Relaxed crystal structures

Mg2HgTe3 (Fdd2), relaxed in r2SCAN:
{"group": "Fdd2", "cell": {"a": 9.183, "b": 27.558, "c": 13.019}, "sites": [["Mg", "8a", 0, 0, 0.002], ["Mg", "8a", 0, 0, 0.5], ["Mg", "16b", 0.0018, 0.1663, 0.4994], ["Hg", "16b", -0.001, 0.3328, 0.5007], ["Te", "16b", -0.0005, 0.2484, 0.3733], ["Te", "16b", 0.005, 0.0823, 0.876], ["Te", "16b", 0.0033, 0.4169, 0.8768]]}

Mg2HgPo3 (Fdd2), relaxed in r2SCAN:
{"group": "Fdd2", "cell": {"a": 9.461, "b": 28.422, "c": 13.418}, "sites": [["Mg", "8a", 0, 0, 0.002], ["Mg", "8a", 0, 0, 0.4994], ["Mg", "16b", 0.002, 0.1663, 0.4985], ["Hg", "16b", -0.0025, 0.3325, 0.5014], ["Po", "16b", -0.0008, 0.2484, 0.373], ["Po", "16b", 0.0061, 0.0825, 0.8764], ["Po", "16b", 0.0034, 0.4169, 0.8762]]}

Be2ZnPo3 (Fdd2), relaxed in r2SCAN:
{"group": "Fdd2", "cell": {"a": 8.524, "b": 25.578, "c": 12.001}, "sites": [["Be", "8a", 0, 0, 0], ["Be", "8a", 0, 0, 0.5], ["Be", "16b", -0.0004, 0.1656, 0.5004], ["Zn", "16b", 0.001, 0.3308, 0.5003], ["Po", "16b", 0.0013, 0.2441, 0.3689], ["Po", "16b", 0.0121, 0.0801, 0.8767], ["Po", "16b", 0.0123, 0.4173, 0.8807]]}

HgBe2Te3 (Fdd2), relaxed in r2SCAN:
{"group": "Fdd2", "cell": {"a": 8.461, "b": 25.321, "c": 11.768}, "sites": [["Be", "8a", 0, 0, 0], ["Be", "8a", 0, 0, 0.5007], ["Be", "16b", -0.0009, 0.1649, 0.5011], ["Hg", "16b", 0.0056, 0.3285, 0.5], ["Te", "16b", 0.0027, 0.2382, 0.3622], ["Te", "16b", 0.0239, 0.0766, 0.8774], ["Te", "16b", 0.0256, 0.4179, 0.887]]}

Ca2CdTe3 (P-3m1), relaxed in r2SCAN:
{"group": "P-3m1", "cell": {"a": 4.454, "c": 10.863}, "sites": [["Cd", "1a", 0, 0, 0], ["Ca", "2d", "1/3", "2/3", 0.6711], ["Te", "2d", "1/3", "2/3", 0.155], ["Te", "1b", 0, 0, 0.5]]}

CdTe (Fm-3m), no spin, relaxed in r2SCAN:
{"group": "Fm-3m", "cell": {"a": 6.083}, "sites": [["Cd", "4a", 0, 0, 0], ["Te", "4b", 0.5, 0.5, 0.5]]}

Ba2HgTe3 (Pnma), relaxed in r2SCAN:
{"group": "Pnma", "cell": {"a": 9.953, "b": 4.79, "c": 19.281}, "sites": [["Ba", "4c", 0.4243, 0.25, 0.7138], ["Ba", "4c", 0.248, 0.25, 0.4633], ["Hg", "4c", 0.3658, 0.25, 0.1365], ["Te", "4c", 0.3082, 0.25, 0.2808], ["Te", "4c", 0.112, 0.25, 0.07], ["Te", "4c", 0.9896, 0.25, 0.598]]}

Mg2HgTe3 (I-4m2), relaxed in r2SCAN:
{"group": "I-4m2", "cell": {"a": 4.617, "c": 19.34}, "sites": [["Hg", "2a", 0, 0, 0], ["Mg", "4e", 0, 0, 0.3325], ["Te", "4f", 0, 0.5, 0.0861], ["Te", "2d", 0, 0.5, 0.75]]}

Mg2HgTe3 (P61), relaxed in r2SCAN:
{"group": "P6_1", "cell": {"a": 7.95, "c": 22.601}, "sites": [["Hg", "6a", 0.3366, 0, 0], ["Mg", "6a", 0.0019, 0.3302, -0.0003], ["Mg", "6a", 0.6665, 0.6666, -0.0013], ["Te", "6a", 0.3367, 0.9975, 0.1258], ["Te", "6a", 0.9981, 0.3347, 0.1237], ["Te", "6a", 0.6733, 0.6736, 0.1227]]}

Mg2HgTe3 (P31), relaxed in r2SCAN:
{"group": "P3_1", "cell": {"a": 7.956, "c": 11.27}, "sites": [["Hg", "3a", 0.2242, 0.1118, 0], ["Mg", "3a", 0.5556, 0.7788, -0.0005], ["Mg", "3a", 0.8905, 0.4422, -0.0009], ["Te", "3a", 0.2273, 0.1126, 0.2524], ["Te", "3a", 0.5505, 0.7746, 0.2476], ["Te", "3a", 0.8886, 0.4505, 0.247]]}
